Relaxed point defects in NbGa3 (I4/mmm)

Each is one defect in a periodic cell, named by the atoms that it adds and removes. Nearby atoms may have rearranged, and its site needn't be the most stable one. Unless it was free, the lattice is the bulk crystal's, which may come from another functional.

Pt in place of one Nb atom (Ga48Nb15Pt), relaxed in r2SCAN:
64
Lattice="7.582 7.582 0 0 -7.582 8.7212 15.164 -15.164 17.4425" pbc="T T T"
Ga 1.954 0.002 2.211
Ga 3.794 1.903 2.177
Ga 7.577 5.669 2.165
Nb 1.871 -1.891 4.323
Ga 3.782 -3.79 4.362
Nb 5.68 -1.879 4.405
Ga 7.573 0.002 4.421
Nb 9.453 1.894 4.401
Ga 3.795 -5.679 6.547
Ga 9.537 0.002 6.512
Ga 5.671 -3.785 6.562
Ga 7.577 -1.913 6.559
Pt 0.467 -7.569 8.718
Nb 3.811 -7.58 8.723
Nb 7.585 -7.58 8.723
Ga 5.676 -5.691 8.723
Ga 9.471 -5.684 8.722
Nb 7.556 -3.825 8.723
Ga 9.511 -1.978 8.723
Ga 13.258 -1.888 8.723
Ga 7.567 -9.475 10.919
Ga 5.676 -7.58 10.917
Ga 9.462 -7.58 10.921
Ga 7.567 -5.685 10.919
Ga 11.356 -5.675 10.881
Ga 9.466 -3.803 10.897
Ga 13.253 -3.793 10.883
Ga 11.375 -1.899 10.897
Ga 11.358 -7.58 13.032
Nb 13.262 -5.7 13.04
Ga 7.559 -11.371 13.085
Ga 11.365 -11.371 13.084
Nb 9.453 -9.473 13.123
Ga 15.15 -9.475 15.247
Ga 13.258 -7.58 15.25
Ga 17.045 -7.58 15.246
Ga 15.15 -5.685 15.247
Ga 11.356 -13.257 15.286
Ga 9.466 -11.384 15.269
Ga 13.253 -11.376 15.284
Ga 11.376 -9.481 15.27
Nb 11.344 -15.163 17.444
Ga 13.387 -13.414 17.444
Ga 17.102 -13.175 17.444
Nb 11.391 -11.398 17.444
Nb 15.139 -11.336 17.444
Nb 18.975 -11.343 17.444
Ga 17.053 -9.476 17.444
Ga 20.972 -9.327 17.445
Ga 13.231 -15.162 19.61
Ga 15.16 -13.246 19.609
Ga 17.048 -11.357 19.62
Ga 20.835 -11.367 19.605
Ga 18.938 -9.485 19.602
Ga 15.156 -15.162 21.745
Ga 15.141 -18.953 21.802
Nb 13.263 -17.043 21.762
Nb 17.035 -13.269 21.765
Nb 20.844 -13.282 21.848
Ga 18.939 -15.162 21.855
Ga 15.16 -20.827 24
Ga 17.048 -18.939 23.99
Ga 18.938 -17.067 24.007
Ga 20.814 -15.163 24

Pt in place of one Ga atom (Ga47Nb16Pt), relaxed in r2SCAN:
64
Lattice="7.582 7.582 0 0 -7.582 8.7212 15.164 -15.164 17.4425" pbc="T T T"
Ga 5.69 3.793 2.181
Ga 7.586 5.674 2.164
Ga 3.781 -3.778 4.376
Ga 3.81 -0.009 4.374
Ga 7.586 -0.002 4.375
Nb 5.699 1.898 4.37
Nb 9.472 1.898 4.37
Ga 5.695 -3.799 6.525
Ga 3.795 -1.893 6.543
Ga 7.587 -1.923 6.504
Ga 3.766 -5.684 6.581
Ga 9.471 0.007 6.56
Nb 3.783 -7.572 8.729
Ga 5.686 -5.685 8.709
Nb 7.585 -3.797 8.715
Ga 5.679 -1.907 8.709
Ga 9.492 -1.907 8.709
Ga 13.261 -1.879 8.709
Nb 7.585 -0.068 8.662
Ga 3.795 -9.476 10.903
Ga 7.586 -9.462 10.885
Ga 5.69 -7.58 10.903
Ga 9.481 -7.579 10.904
Ga 7.585 -5.685 10.903
Ga 11.363 -5.685 10.921
Ga 9.481 -3.789 10.903
Ga 13.292 -3.81 10.902
Ga 15.167 -3.861 12.875
Ga 11.391 -11.36 13.094
Nb 5.699 -9.487 13.079
Nb 9.472 -9.487 13.079
Ga 11.361 -7.592 13.096
Nb 13.2 -5.686 13.146
Nb 17.134 -5.685 13.146
Ga 9.478 -11.382 15.246
Ga 15.169 -9.445 15.225
Ga 13.275 -7.57 15.247
Ga 17.062 -7.569 15.248
Ga 15.168 -5.685 15.229
Ga 11.407 -13.265 15.302
Ga 13.284 -11.372 15.28
Ga 11.377 -9.476 15.264
Nb 7.586 -15.154 17.437
Ga 9.485 -13.266 17.43
Nb 18.948 -11.379 17.45
Nb 15.168 -11.3 17.383
Ga 17.075 -9.461 17.432
Nb 11.388 -15.154 17.451
Nb 11.387 -11.378 17.451
Ga 13.342 -13.266 17.641
Ga 16.992 -13.266 17.649
Ga 11.379 -17.054 19.625
Ga 13.296 -15.139 19.624
Ga 17.043 -15.142 19.625
Pt 15.168 -13.266 19.624
Ga 18.972 -13.267 19.643
Ga 17.046 -11.39 19.625
Ga 15.168 -15.091 21.602
Ga 15.168 -18.948 21.818
Nb 13.279 -17.046 21.799
Nb 17.056 -17.046 21.799
Ga 15.168 -20.848 24.019
Ga 17.053 -18.957 24.002
Ga 20.865 -15.159 24.002
